Relaxed structures: Zr3PdAu5Al3

In Zr3PdAu5Al3, every Pd atom was replaced by Co, Cu or Ag. Each began in the structure of Zr3PdAu5Al3, and the atoms and the lattice relaxed within its symmetry.

Zr3PdAu5Al3 (Imm2), relaxed in PBEsol (our DFT code):
{"group": "Imm2", "cell": {"a": 4.54, "b": 13.848, "c": 6.676}, "sites": [["Al", "2a", 0, 0, 0.4937], ["Al", "4d", 0, 0.339, 0.506], ["Au", "2b", 0, 0.5, 0.2313], ["Au", "4d", 0, 0.1572, 0.2519], ["Au", "4d", 0, 0.166, 0.7505], ["Pd", "2b", 0, 0.5, 0.7606], ["Zr", "2a", 0, 0, 0.9956], ["Zr", "4d", 0, 0.3288, 0.001]]}

Zr3PdAu5Al3 (Imm2), relaxed in N12 (VASP):
{"group": "Imm2", "cell": {"a": 4.557, "b": 13.891, "c": 6.688}, "sites": [["Al", "2a", 0, 0, 0.5074], ["Al", "4d", 0, 0.3382, 0.4937], ["Au", "2b", 0, 0.5, 0.7665], ["Au", "4d", 0, 0.1582, 0.7485], ["Au", "4d", 0, 0.1674, 0.2475], ["Pd", "2b", 0, 0.5, 0.2456], ["Zr", "2a", 0, 0, 0.0046], ["Zr", "4d", 0, 0.3303, 0.9982]]}

Zr3PdAu5Al3 (Imm2), relaxed in optB88-vdW (VASP):
{"group": "Imm2", "cell": {"a": 4.586, "b": 14.041, "c": 6.759}, "sites": [["Al", "2a", 0, 0, 0.507], ["Al", "4d", 0, 0.3393, 0.4927], ["Au", "2b", 0, 0.5, 0.7704], ["Au", "4d", 0, 0.1558, 0.7476], ["Au", "4d", 0, 0.1684, 0.2469], ["Pd", "2b", 0, 0.5, 0.2459], ["Zr", "2a", 0, 0, 0.0077], ["Zr", "4d", 0, 0.3295, 0.9973]]}

Zr3PdAu5Al3 (Imm2), relaxed in r2SCAN+rVV10 (our DFT code):
{"group": "Imm2", "cell": {"a": 4.554, "b": 13.912, "c": 6.683}, "sites": [["Al", "2a", 0, 0, 0.5055], ["Al", "4d", 0, 0.3389, 0.4938], ["Au", "2b", 0, 0.5, 0.7696], ["Au", "4d", 0, 0.1557, 0.7478], ["Au", "4d", 0, 0.1669, 0.2491], ["Pd", "2b", 0, 0.5, 0.2404], ["Zr", "2a", 0, 0, 0.0066], ["Zr", "4d", 0, 0.3287, 0.9982]]}

Zr3PdAu5Al3 (Imm2), relaxed in HSE06 (our DFT code):
{"group": "Imm2", "cell": {"a": 4.578, "b": 13.909, "c": 6.701}, "sites": [["Al", "2a", 0, 0, 0.4924], ["Al", "4d", 0, 0.3386, 0.5057], ["Au", "2b", 0, 0.5, 0.2355], ["Au", "4d", 0, 0.1595, 0.2511], ["Au", "4d", 0, 0.1657, 0.7504], ["Pd", "2b", 0, 0.5, 0.7594], ["Zr", "2a", 0, 0, 0.998], ["Zr", "4d", 0, 0.3302, 0.0002]]}

Zr3PdAu5Al3 (Imm2), relaxed in HSEsol+SOC (our DFT code):
{"group": "Imm2", "cell": {"a": 4.537, "b": 13.811, "c": 6.629}, "sites": [["Al", "2a", 0, 0, 0.4935], ["Al", "4d", 0, 0.3387, 0.5055], ["Au", "2b", 0, 0.5, 0.2329], ["Au", "4d", 0, 0.1577, 0.2517], ["Au", "4d", 0, 0.1654, 0.7496], ["Pd", "2b", 0, 0.5, 0.7624], ["Zr", "2a", 0, 0, 0.9963], ["Zr", "4d", 0, 0.329, 0.0006]]}

Zr3PdAu5Al3 (Imm2), relaxed in LDA (SIESTA):
{"group": "Imm2", "cell": {"a": 4.531, "b": 13.669, "c": 6.591}, "sites": [["Al", "2a", 0, 0, 0.4935], ["Al", "4d", 0, 0.3365, 0.5039], ["Au", "2b", 0, 0.5, 0.2442], ["Au", "4d", 0, 0.1638, 0.2502], ["Au", "4d", 0, 0.1659, 0.7505], ["Pd", "2b", 0, 0.5, 0.7536], ["Zr", "2a", 0, 0, 0.0022], ["Zr", "4d", 0, 0.3329, 0.9987]]}

Zr3CoAu5Al3 (Imm2), unstable to distortion according to a learned potential, relaxed in PBEsol (our DFT code) (doubtful: two programs disagree under PBEsol):
{"group": "Imm2", "cell": {"a": 4.551, "b": 13.757, "c": 6.511}, "sites": [["Al", "2a", 0, 0, 0.5051], ["Al", "4d", 0, 0.3349, 0.5103], ["Au", "2b", 0, 0.5, 0.3036], ["Au", "4d", 0, 0.1596, 0.7449], ["Au", "4d", 0, 0.1972, 0.228], ["Co", "2b", 0, 0.5, 0.7394], ["Zr", "2a", 0, 0, 0.0529], ["Zr", "4d", 0, 0.3584, 0.9664]]}

Zr3CoAu5Al3 (Imm2), unstable to distortion according to a learned potential, relaxed in N12 (VASP):
{"group": "Imm2", "cell": {"a": 4.56, "b": 13.793, "c": 6.53}, "sites": [["Al", "2a", 0, 0, 0.504], ["Al", "4d", 0, 0.3351, 0.5105], ["Au", "2b", 0, 0.5, 0.3054], ["Au", "4d", 0, 0.1584, 0.7432], ["Au", "4d", 0, 0.1977, 0.2278], ["Co", "2b", 0, 0.5, 0.7403], ["Zr", "2a", 0, 0, 0.0547], ["Zr", "4d", 0, 0.3588, 0.9663]]}

Zr3CoAu5Al3 (Imm2), unstable to distortion according to a learned potential, relaxed in r2SCAN+rVV10 (our DFT code):
{"group": "Imm2", "cell": {"a": 4.561, "b": 13.804, "c": 6.533}, "sites": [["Al", "2a", 0, 0, 0.5074], ["Al", "4d", 0, 0.3346, 0.5095], ["Au", "2b", 0, 0.5, 0.3057], ["Au", "4d", 0, 0.1588, 0.7442], ["Au", "4d", 0, 0.198, 0.2267], ["Co", "2b", 0, 0.5, 0.7402], ["Zr", "2a", 0, 0, 0.055], ["Zr", "4d", 0, 0.3588, 0.9655]]}

Zr3CoAu5Al3 (Imm2), unstable to distortion according to a learned potential, relaxed in HSE06 (our DFT code):
{"group": "Imm2", "cell": {"a": 4.579, "b": 13.819, "c": 6.548}, "sites": [["Al", "2a", 0, 0, 0.5062], ["Al", "4d", 0, 0.3353, 0.5113], ["Au", "2b", 0, 0.5, 0.3074], ["Au", "4d", 0, 0.1588, 0.7424], ["Au", "4d", 0, 0.1993, 0.2284], ["Co", "2b", 0, 0.5, 0.7381], ["Zr", "2a", 0, 0, 0.0562], ["Zr", "4d", 0, 0.36, 0.9639]]}

Zr3CoAu5Al3 (Imm2), unstable to distortion according to a learned potential, relaxed in HSEsol+SOC (our DFT code):
{"group": "Imm2", "cell": {"a": 4.534, "b": 13.701, "c": 6.485}, "sites": [["Al", "2a", 0, 0, 0.5094], ["Al", "4d", 0, 0.3347, 0.5098], ["Au", "2b", 0, 0.5, 0.3077], ["Au", "4d", 0, 0.1601, 0.7443], ["Au", "4d", 0, 0.1989, 0.2266], ["Co", "2b", 0, 0.5, 0.7368], ["Zr", "2a", 0, 0, 0.056], ["Zr", "4d", 0, 0.3597, 0.9644]]}

Zr3CuAu5Al3 (Imm2), relaxed in PBEsol (our DFT code) (doubtful: two programs disagree under PBEsol):
{"group": "Imm2", "cell": {"a": 4.592, "b": 13.723, "c": 6.532}, "sites": [["Al", "2a", 0, 0, 0.509], ["Al", "4d", 0, 0.3317, 0.505], ["Au", "2b", 0, 0.5, 0.292], ["Au", "4d", 0, 0.1663, 0.7499], ["Au", "4d", 0, 0.1869, 0.2337], ["Cu", "2b", 0, 0.5, 0.7251], ["Zr", "2a", 0, 0, 0.0363], ["Zr", "4d", 0, 0.3537, 0.9804]]}

Zr3CuAu5Al3 (Imm2), relaxed in N12 (VASP):
{"group": "Imm2", "cell": {"a": 4.616, "b": 13.75, "c": 6.547}, "sites": [["Al", "2a", 0, 0, 0.51], ["Al", "4d", 0, 0.3317, 0.5051], ["Au", "2b", 0, 0.5, 0.2934], ["Au", "4d", 0, 0.1655, 0.7476], ["Au", "4d", 0, 0.1872, 0.2342], ["Cu", "2b", 0, 0.5, 0.7247], ["Zr", "2a", 0, 0, 0.0371], ["Zr", "4d", 0, 0.3535, 0.9804]]}

Zr3CuAu5Al3 (Imm2), relaxed in r2SCAN+rVV10 (our DFT code):
{"group": "Imm2", "cell": {"a": 4.606, "b": 13.761, "c": 6.549}, "sites": [["Al", "2a", 0, 0, 0.5104], ["Al", "4d", 0, 0.3315, 0.5047], ["Au", "2b", 0, 0.5, 0.2932], ["Au", "4d", 0, 0.1658, 0.7492], ["Au", "4d", 0, 0.1874, 0.233], ["Cu", "2b", 0, 0.5, 0.7252], ["Zr", "2a", 0, 0, 0.0377], ["Zr", "4d", 0, 0.3539, 0.9798]]}

Zr3CuAu5Al3 (Imm2), relaxed in HSE06 (our DFT code):
{"group": "Imm2", "cell": {"a": 4.621, "b": 13.764, "c": 6.596}, "sites": [["Al", "2a", 0, 0, 0.506], ["Al", "4d", 0, 0.3315, 0.5041], ["Au", "2b", 0, 0.5, 0.2896], ["Au", "4d", 0, 0.1669, 0.7491], ["Au", "4d", 0, 0.1837, 0.2363], ["Cu", "2b", 0, 0.5, 0.7268], ["Zr", "2a", 0, 0, 0.0311], ["Zr", "4d", 0, 0.3516, 0.9838]]}

Zr3CuAu5Al3 (Imm2), relaxed in HSEsol+SOC (our DFT code):
{"group": "Imm2", "cell": {"a": 4.572, "b": 13.651, "c": 6.535}, "sites": [["Al", "2a", 0, 0, 0.5089], ["Al", "4d", 0, 0.331, 0.5031], ["Au", "2b", 0, 0.5, 0.2912], ["Au", "4d", 0, 0.1681, 0.7506], ["Au", "4d", 0, 0.1844, 0.2342], ["Cu", "2b", 0, 0.5, 0.7252], ["Zr", "2a", 0, 0, 0.0318], ["Zr", "4d", 0, 0.3524, 0.9836]]}

Zr3AgAu5Al3 (Imm2), relaxed in PBEsol (our DFT code):
{"group": "Imm2", "cell": {"a": 4.636, "b": 14.009, "c": 6.551}, "sites": [["Ag", "2b", 0, 0.5, 0.7546], ["Al", "2a", 0, 0, 0.5057], ["Al", "4d", 0, 0.3351, 0.5004], ["Au", "2b", 0, 0.5, 0.2352], ["Au", "4d", 0, 0.1518, 0.2565], ["Au", "4d", 0, 0.1704, 0.7472], ["Zr", "2a", 0, 0, 0.984], ["Zr", "4d", 0, 0.3269, 0.0061]]}

Zr3AgAu5Al3 (Imm2), relaxed in N12 (VASP):
{"group": "Imm2", "cell": {"a": 4.644, "b": 14.079, "c": 6.571}, "sites": [["Ag", "2b", 0, 0.5, 0.7501], ["Al", "2a", 0, 0, 0.5044], ["Al", "4d", 0, 0.3343, 0.5004], ["Au", "2b", 0, 0.5, 0.2336], ["Au", "4d", 0, 0.1516, 0.2561], ["Au", "4d", 0, 0.1724, 0.7507], ["Zr", "2a", 0, 0, 0.9817], ["Zr", "4d", 0, 0.3283, 0.0079]]}

Zr3AgAu5Al3 (Imm2), relaxed in optB88-vdW (VASP):
{"group": "Imm2", "cell": {"a": 4.686, "b": 14.241, "c": 6.62}, "sites": [["Ag", "2b", 0, 0.5, 0.7478], ["Al", "2a", 0, 0, 0.5055], ["Al", "4d", 0, 0.3346, 0.5008], ["Au", "2b", 0, 0.5, 0.2326], ["Au", "4d", 0, 0.1489, 0.257], ["Au", "4d", 0, 0.175, 0.7511], ["Zr", "2a", 0, 0, 0.9771], ["Zr", "4d", 0, 0.3286, 0.0095]]}

Zr3AgAu5Al3 (Imm2), relaxed in r2SCAN+rVV10 (our DFT code):
{"group": "Imm2", "cell": {"a": 4.644, "b": 14.077, "c": 6.57}, "sites": [["Ag", "2b", 0, 0.5, 0.2475], ["Al", "2a", 0, 0, 0.4942], ["Al", "4d", 0, 0.3348, 0.4994], ["Au", "2b", 0, 0.5, 0.7657], ["Au", "4d", 0, 0.1503, 0.7438], ["Au", "4d", 0, 0.1724, 0.251], ["Zr", "2a", 0, 0, 0.0187], ["Zr", "4d", 0, 0.3277, 0.9927]]}

Zr3AgAu5Al3 (Imm2), relaxed in HSE06 (our DFT code):
{"group": "Imm2", "cell": {"a": 4.665, "b": 14.079, "c": 6.596}, "sites": [["Ag", "2b", 0, 0.5, 0.7523], ["Al", "2a", 0, 0, 0.5054], ["Al", "4d", 0, 0.3343, 0.4998], ["Au", "2b", 0, 0.5, 0.2369], ["Au", "4d", 0, 0.1525, 0.2563], ["Au", "4d", 0, 0.171, 0.7482], ["Zr", "2a", 0, 0, 0.9843], ["Zr", "4d", 0, 0.3281, 0.0062]]}

Zr3AgAu5Al3 (Imm2), relaxed in HSEsol+SOC (our DFT code):
{"group": "Imm2", "cell": {"a": 4.623, "b": 13.958, "c": 6.528}, "sites": [["Ag", "2b", 0, 0.5, 0.2459], ["Al", "2a", 0, 0, 0.4946], ["Al", "4d", 0, 0.3345, 0.5], ["Au", "2b", 0, 0.5, 0.7637], ["Au", "4d", 0, 0.1521, 0.7434], ["Au", "4d", 0, 0.1702, 0.2528], ["Zr", "2a", 0, 0, 0.0152], ["Zr", "4d", 0, 0.3274, 0.9942]]}

Zr3AgAu5Al3 (Imm2), relaxed in LDA (SIESTA):
{"group": "Imm2", "cell": {"a": 4.595, "b": 13.844, "c": 6.496}, "sites": [["Ag", "2b", 0, 0.5, 0.7557], ["Al", "2a", 0, 0, 0.5043], ["Al", "4d", 0, 0.3348, 0.5], ["Au", "2b", 0, 0.5, 0.2382], ["Au", "4d", 0, 0.1553, 0.2552], ["Au", "4d", 0, 0.1682, 0.7469], ["Zr", "2a", 0, 0, 0.9892], ["Zr", "4d", 0, 0.3276, 0.0042]]}
